Relaxed crystal structures

SrMn2O8 (Fddd), relaxed in r2SCAN+U:
{"group": "Fddd", "origin": 1, "cell": {"a": 14.339, "b": 11.686, "c": 7.072}, "sites": [["Sr", "8a", 0, 0, 0], ["Mn", "16f", 0, 0.3029, 0], ["O", "32h", 0.0872, 0.2224, 0.0501], ["O", "32h", 0.9754, 0.3808, 0.1767]]}

MnTiO4 (P-421m), relaxed in r2SCAN+U:
{"group": "P-42_1m", "cell": {"a": 4.5, "c": 5.844}, "sites": [["Mn", "2c", 0, 0.5, 0.1219], ["Ti", "2c", 0, 0.5, 0.6279], ["O", "4e", 0.3011, 0.8011, 0.1214], ["O", "4e", 0.3084, 0.8084, 0.632]]}

MnTiO4 (P2/c), relaxed in r2SCAN+U:
{"group": "P2/c", "cell": {"a": 4.419, "b": 5.4, "c": 4.886, "beta": 91.41}, "sites": [["Mn", "2e", 0, 0.1435, 0.25], ["Ti", "2f", 0.5, 0.6567, 0.25], ["O", "4g", 0.2655, 0.3798, 0.4143], ["O", "4g", 0.2254, 0.1125, 0.9263]]}
